Relaxed surfaces of SmNi2As2 (I4/mmm)

Miller indices refer to the conventional cell with roughly a = 4.0 Å, c = 9.9 Å. A slab's termination, or an adsorbate's site, needn't be the most stable one. Unless it was free, the lattice is the bulk crystal's, which may come from another functional.

A (103) slab with CO added as an adsorbate (As12CNi12OSm6), relaxed in RPBE with the first 16 atoms held:
32
Lattice="8.2242 0 0 -2.0561 7.9747 0 0 0 21.9761" pbc="T T F"
As 0.002 7.11 6.842
As 4.114 7.11 6.842
Ni 2.058 1.561 6.907
Ni 6.17 1.561 6.907
As 0.002 2.581 7
As 4.114 2.581 7
Sm 2.057 4.904 7.32
Sm 6.169 4.904 7.32
Ni 0.002 0.148 7.555
Ni 4.114 0.148 7.555
Ni -0.001 6.341 9.179
Ni 4.111 6.341 9.179
As 0.001 3.945 9.564
As 4.113 3.945 9.564
Sm 2.056 1.614 9.738
Sm 6.168 1.614 9.738
As 2.056 7.232 9.91
As 6.166 7.255 9.898
Ni 2.057 4.834 10.303
Ni 6.169 4.873 10.292
Ni 0.028 3.087 11.887
Ni 4.085 3.09 11.88
Sm 4.112 6.293 12.144
Sm 0 6.28 12.156
As 0.019 0.688 12.314
As 4.094 0.692 12.306
Ni 6.168 1.68 12.533
As 6.17 4.084 12.617
As 2.056 4.114 12.653
Ni 2.057 1.674 13.051
C 2.065 1.554 14.826
O 2.07 1.435 15.981

A (103) slab with CO added as an adsorbate (As12CNi12OSm6), relaxed in RPBE with the first 16 atoms held:
32
Lattice="8.2242 0 0 -2.0561 7.9747 0 0 0 21.9761" pbc="T T F"
As 0.002 7.11 6.842
As 4.114 7.11 6.842
Ni 2.058 1.561 6.907
Ni 6.17 1.561 6.907
As 0.002 2.581 7
As 4.114 2.581 7
Sm 2.057 4.904 7.32
Sm 6.169 4.904 7.32
Ni 0.002 0.148 7.555
Ni 4.114 0.148 7.555
Ni -0.001 6.341 9.179
Ni 4.111 6.341 9.179
As 0.001 3.945 9.564
As 4.113 3.945 9.564
Sm 2.056 1.614 9.738
Sm 6.168 1.614 9.738
As 2.053 7.265 9.903
As 6.163 7.262 9.852
Ni 6.169 4.877 10.245
Ni 2.06 4.849 10.318
Ni 4.072 3.064 11.935
Sm -0.022 6.258 12.143
Sm 4.032 6.308 12.174
As -0.036 0.555 12.286
As 4.074 0.667 12.482
Ni 1.972 1.637 12.564
As 1.989 4.06 12.645
As 6.052 4.225 12.569
Ni 6.151 1.599 12.913
Ni -0.142 3.044 12.929
C 7.139 2.236 14.397
O 7.226 2.241 15.57
